Relaxed surfaces of Fe3GaNi6 (Cmmm)

Miller indices refer to the conventional cell with roughly a = 5.0 Å, b = 7.1 Å, c = 12.6 Å. A slab's termination, or an adsorbate's site, needn't be the most stable one. Unless it was free, the lattice is the bulk crystal's, which may come from another functional.

A (110) slab with Ga9Ni11 beyond the crystal's formula (Fe9Ga12Ni29, net moment 39.3 μB), relaxed in r2SCAN:
50
Lattice="4.2918 0 0 0 12.7771 0 0 0 22.2947" pbc="T T F"
Ga 4.207 0 6.905
Ga 4.183 5.106 6.901
Ga 4.183 7.671 6.901
Ga 4.244 2.552 6.997
Ga 4.244 10.225 6.997
Ni 2.083 1.271 7.125
Ni 2.078 3.836 7.117
Ni 2.024 6.389 7.129
Ni 2.078 8.941 7.117
Ni 2.083 11.506 7.125
Fe 1.475 0 9.137
Ni 3.632 1.277 9.111
Ni 1.486 2.551 9.117
Ni 3.636 3.838 9.106
Fe 1.491 5.06 9.135
Ni 3.665 6.389 9.085
Fe 1.491 7.717 9.135
Ni 3.636 8.939 9.106
Ni 1.486 10.227 9.117
Ni 3.632 11.5 9.111
Fe 2.952 0 11.147
Ni 0.806 1.279 11.147
Ga 2.952 2.572 11.147
Ni 0.806 3.839 11.147
Fe 2.952 5.144 11.147
Ni 0.806 6.389 11.147
Fe 2.952 7.633 11.147
Ni 0.806 8.938 11.147
Ga 2.952 10.205 11.147
Ni 0.806 11.499 11.147
Fe 0.138 0 13.158
Ni 2.272 1.277 13.183
Ni 0.126 2.551 13.177
Ni 2.268 3.838 13.189
Fe 0.121 5.06 13.16
Ni 2.239 6.389 13.21
Fe 0.121 7.717 13.16
Ni 2.268 8.939 13.189
Ni 0.126 10.227 13.177
Ni 2.272 11.5 13.183
Ni 3.821 1.271 15.17
Ni 3.826 3.836 15.178
Ni 3.88 6.389 15.166
Ni 3.826 8.941 15.178
Ni 3.821 11.506 15.17
Ga 1.661 2.552 15.297
Ga 1.661 10.225 15.297
Ga 1.698 0 15.389
Ga 1.721 5.106 15.394
Ga 1.721 7.671 15.394

A (110) slab with Fe2Ga7Ni11 beyond the crystal's formula (Fe11Ga10Ni29, net moment 47.2 μB), relaxed in r2SCAN:
50
Lattice="4.2918 0 0 0 12.7771 0 0 0 22.2947" pbc="T T F"
Ga 4.171 5.146 6.859
Ga 4.215 10.191 6.934
Ga 4.185 12.766 6.911
Ga 4.224 2.566 6.989
Ni 2.06 1.268 7.123
Ni 2.065 3.839 7.115
Fe 4.153 7.671 7.078
Ni 2.048 8.945 7.147
Ni 2.058 11.497 7.13
Ni 2.018 6.39 7.153
Ni 3.631 1.276 9.103
Ni 1.48 2.557 9.106
Ni 3.63 3.845 9.103
Fe 1.482 5.055 9.133
Ni 3.667 6.389 9.073
Fe 1.506 7.716 9.145
Ni 3.65 8.945 9.083
Ni 1.491 10.234 9.136
Ni 3.642 11.496 9.103
Fe 1.476 12.775 9.135
Fe 2.952 0 11.147
Ni 0.808 1.277 11.137
Ga 2.948 2.565 11.141
Ni 0.806 3.834 11.141
Ni 0.806 6.389 11.147
Fe 2.951 7.643 11.131
Fe 2.953 5.134 11.164
Ni 0.807 8.943 11.154
Ga 2.956 10.212 11.154
Ni 0.804 11.5 11.157
Fe 0.106 5.061 13.149
Fe 0.136 0.002 13.16
Ni 2.262 1.281 13.192
Ni 0.122 2.543 13.159
Ni 2.255 3.832 13.212
Ni 2.237 6.388 13.222
Fe 0.13 7.723 13.161
Ni 2.274 8.932 13.192
Ni 0.133 10.221 13.189
Ni 2.273 11.501 13.192
Ni 3.857 3.832 15.148
Ni 3.886 6.387 15.142
Ni 3.847 1.28 15.164
Fe 1.751 5.106 15.216
Ni 3.839 8.938 15.18
Ni 3.844 11.509 15.172
Ga 1.68 10.211 15.306
Ga 1.72 0.011 15.384
Ga 1.689 2.586 15.361
Ga 1.734 7.631 15.436

A (110) slab with Ga10Ni10 beyond the crystal's formula (Fe24Ga18Ni58, net moment 101.8 μB), relaxed in r2SCAN:
100
Lattice="4.2918 0 0 0 25.5543 0 0 0 22.2947" pbc="T T F"
Ga 4.164 5.115 6.872
Ga 4.205 10.182 6.922
Ga 4.17 12.767 6.886
Ga 4.162 17.944 6.855
Ga 4.211 23.011 6.896
Ga 4.215 2.52 6.959
Ga 4.212 15.353 6.972
Ni 2.055 3.821 7.132
Fe 4.144 7.653 7.071
Ni 2.04 8.934 7.134
Ni 2.045 11.494 7.108
Ni 2.046 14.05 7.1
Ni 2.055 16.629 7.1
Fe 4.149 20.48 7.085
Fe 4.174 25.54 7.116
Ni 2.055 1.263 7.168
Ni 2.009 6.375 7.154
Ni 2.012 19.185 7.153
Ni 2.041 21.741 7.16
Ni 2.052 24.274 7.174
Ni 3.644 1.275 9.106
Ni 1.485 2.555 9.136
Ni 3.64 3.837 9.111
Fe 1.486 5.047 9.141
Ni 3.671 6.38 9.07
Fe 1.506 7.708 9.136
Ni 3.646 8.938 9.07
Ni 1.484 10.229 9.113
Ni 3.634 11.498 9.082
Fe 1.468 12.775 9.106
Ni 3.624 14.053 9.08
Ni 1.475 15.341 9.083
Ni 3.63 16.63 9.087
Fe 1.486 17.843 9.125
Ni 3.67 19.175 9.07
Fe 1.507 20.503 9.149
Ni 3.655 21.733 9.091
Ni 3.651 24.271 9.104
Ni 1.494 23.009 9.171
Fe 1.495 25.549 9.165
Ni 0.806 6.389 11.147
Fe 2.95 7.64 11.125
Ni 0.807 8.942 11.137
Ga 2.954 10.211 11.132
Ni 0.807 11.5 11.129
Fe 2.959 12.778 11.137
Ni 0.815 14.056 11.107
Ga 2.949 15.344 11.115
Ni 0.808 16.613 11.123
Ni 0.806 19.166 11.147
Fe 2.951 20.417 11.139
Fe 2.945 -0.001 11.158
Ni 0.805 1.277 11.166
Ga 2.951 2.566 11.162
Ni 0.806 3.835 11.158
Fe 2.954 5.137 11.169
Fe 2.953 17.914 11.155
Ni 0.804 21.718 11.172
Ga 2.956 22.987 11.18
Ni 0.798 24.275 11.187
Fe 0.117 12.782 13.129
Ni 0.119 15.323 13.124
Fe 0.105 17.829 13.146
Fe 0.144 0.002 13.189
Ni 2.27 1.279 13.212
Ni 0.128 2.548 13.181
Ni 2.258 3.839 13.225
Fe 0.107 5.069 13.159
Ni 2.234 6.397 13.225
Fe 0.126 7.73 13.154
Ni 2.264 8.941 13.184
Ni 0.128 10.222 13.159
Ni 2.261 11.502 13.188
Ni 2.253 14.06 13.19
Ni 2.25 16.599 13.203
Ni 2.234 19.156 13.224
Fe 0.127 20.489 13.17
Ni 2.274 21.702 13.208
Ni 0.137 22.99 13.212
Ni 2.281 24.279 13.214
Ni 3.895 6.402 15.141
Ni 3.85 11.514 15.127
Ni 3.853 14.058 15.121
Ni 3.863 16.591 15.135
Ni 3.892 19.147 15.142
Ni 3.859 1.283 15.187
Ni 3.865 3.843 15.161
Fe 1.76 5.124 15.224
Ni 3.85 8.956 15.163
Fe 1.731 12.791 15.179
Fe 1.755 17.852 15.21
Ni 3.849 21.702 15.195
Ni 3.858 24.282 15.195
Ga 1.689 10.257 15.336
Ga 1.692 22.978 15.323
Ga 1.734 0.01 15.408
Ga 1.699 2.595 15.373
Ga 1.741 7.662 15.423
Ga 1.694 15.321 15.399
Ga 1.742 20.388 15.439

A (110) slab with Ga7Ni13 beyond the crystal's formula (Fe9Ga10Ni31, net moment 40.9 μB), relaxed in r2SCAN:
50
Lattice="4.2918 0 0 0 12.7771 0 0 0 22.2947" pbc="T T F"
Ga 1.378 0 6.933
Ga 1.383 5.022 6.909
Ga 1.383 7.755 6.909
Ni 1.4 2.527 7.105
Ni 3.541 3.806 7.133
Ni 3.529 6.389 7.061
Ni 3.541 8.972 7.133
Ni 1.4 10.25 7.105
Ni 3.534 1.289 7.155
Ni 3.534 11.488 7.155
Fe 2.951 0 9.144
Ni 0.818 1.28 9.118
Ga 2.953 2.584 9.136
Ni 0.827 3.845 9.109
Fe 2.971 5.157 9.12
Ni 0.837 6.389 9.075
Fe 2.971 7.621 9.12
Ni 0.827 8.932 9.109
Ga 2.953 10.193 9.136
Ni 0.818 11.497 9.118
Fe 0.136 0 11.147
Ni 2.282 1.286 11.147
Ni 0.136 2.568 11.147
Ni 2.282 3.851 11.147
Fe 0.136 5.093 11.147
Ni 2.282 6.389 11.147
Fe 0.136 7.684 11.147
Ni 2.282 8.927 11.147
Ni 0.136 10.209 11.147
Ni 2.282 11.491 11.147
Fe 1.614 0 13.15
Ni 3.747 1.28 13.177
Ga 1.612 2.584 13.159
Ni 3.738 3.845 13.186
Fe 1.593 5.157 13.175
Ni 3.727 6.389 13.22
Fe 1.593 7.621 13.175
Ni 3.738 8.932 13.186
Ga 1.612 10.193 13.159
Ni 3.747 11.497 13.177
Ni 1.03 1.289 15.139
Ni 1.03 11.488 15.139
Ni 3.165 2.527 15.19
Ni 1.024 3.806 15.161
Ni 1.035 6.389 15.234
Ni 1.024 8.972 15.161
Ni 3.165 10.25 15.19
Ga 3.187 0 15.362
Ga 3.182 5.022 15.386
Ga 3.182 7.755 15.386

A (110) slab with FeGa4Ni5 beyond the crystal's formula (Fe13Ga8Ni29, net moment 55.1 μB), relaxed in r2SCAN:
50
Lattice="4.2918 0 0 0 12.7771 0 0 0 22.2947" pbc="T T F"
Ga 4.196 2.531 6.941
Ga 4.15 5.135 6.868
Ga 4.189 10.223 6.88
Ni 2.032 1.266 7.146
Ni 2.04 3.831 7.116
Fe 4.132 7.685 7.075
Ni 2.023 8.953 7.145
Fe 4.148 12.763 7.083
Ni 1.997 6.392 7.152
Ni 2.028 11.494 7.151
Ni 3.636 1.273 9.081
Ni 1.478 2.561 9.114
Ni 3.634 3.842 9.095
Fe 1.481 5.056 9.129
Ni 3.666 6.392 9.069
Fe 1.502 7.719 9.14
Ni 3.648 8.949 9.076
Ni 1.487 10.228 9.149
Ni 3.643 11.497 9.079
Fe 1.487 12.772 9.138
Fe 2.952 0 11.147
Ni 0.811 1.279 11.136
Ga 2.951 2.567 11.139
Ni 0.809 3.837 11.14
Ni 0.806 6.389 11.147
Fe 2.949 7.64 11.134
Fe 2.955 5.137 11.161
Ni 0.804 8.94 11.155
Ga 2.954 10.21 11.156
Ni 0.801 11.499 11.159
Ni 0.126 2.549 13.145
Fe 0.125 0.005 13.157
Ni 2.261 1.28 13.216
Ni 2.256 3.828 13.218
Fe 0.11 5.058 13.155
Ni 2.238 6.385 13.226
Fe 0.132 7.721 13.166
Ni 2.27 8.935 13.199
Ni 0.134 10.216 13.181
Ni 2.268 11.504 13.214
Ni 3.876 1.283 15.144
Ni 3.881 3.824 15.15
Ni 3.907 6.386 15.143
Ni 3.873 11.511 15.149
Fe 1.757 0.014 15.212
Fe 1.773 5.092 15.22
Ni 3.864 8.946 15.179
Ga 1.715 2.554 15.414
Ga 1.755 7.642 15.426
Ga 1.708 10.246 15.354

A (110) slab with Fe6Ga13Ni beyond the crystal's formula (Fe15Ga16Ni19, net moment 51.1 μB), relaxed in r2SCAN:
50
Lattice="4.2918 0 0 0 12.7771 0 0 0 22.2947" pbc="T T F"
Ga 2.224 6.389 6.696
Ga 2.21 1.25 6.928
Ga 2.219 3.898 6.87
Ga 2.219 8.879 6.87
Ga 2.21 11.527 6.928
Ga 0.05 2.591 6.965
Ga 0.05 10.186 6.965
Fe 0.08 5.159 7.102
Fe 0.08 7.618 7.102
Fe 0.068 0 7.179
Ni 1.471 2.566 9.038
Ni 1.471 10.211 9.038
Ni 3.614 1.284 9.115
Ni 3.611 3.854 9.108
Fe 1.48 5.102 9.124
Ni 3.637 6.389 9.088
Fe 1.48 7.676 9.124
Ni 3.611 8.924 9.108
Ni 3.614 11.493 9.115
Fe 1.464 0 9.188
Fe 2.952 0 11.147
Ni 0.806 1.298 11.147
Ga 2.952 2.585 11.147
Ni 0.806 3.847 11.147
Fe 2.952 5.163 11.147
Ni 0.806 6.389 11.147
Fe 2.952 7.615 11.147
Ni 0.806 8.93 11.147
Ga 2.952 10.193 11.147
Ni 0.806 11.479 11.147
Fe 0.149 0 13.106
Ni 2.29 1.284 13.18
Ni 2.293 3.854 13.187
Fe 0.133 5.102 13.171
Ni 2.267 6.389 13.207
Fe 0.133 7.676 13.171
Ni 2.293 8.924 13.187
Ni 2.29 11.493 13.18
Ni 0.141 2.566 13.257
Ni 0.141 10.211 13.257
Fe 1.545 0 15.116
Fe 1.533 5.159 15.192
Fe 1.533 7.618 15.192
Ga 1.562 2.591 15.33
Ga 1.562 10.186 15.33
Ga 3.694 1.25 15.367
Ga 3.685 3.898 15.425
Ga 3.685 8.879 15.425
Ga 3.694 11.527 15.367
Ga 3.68 6.389 15.599
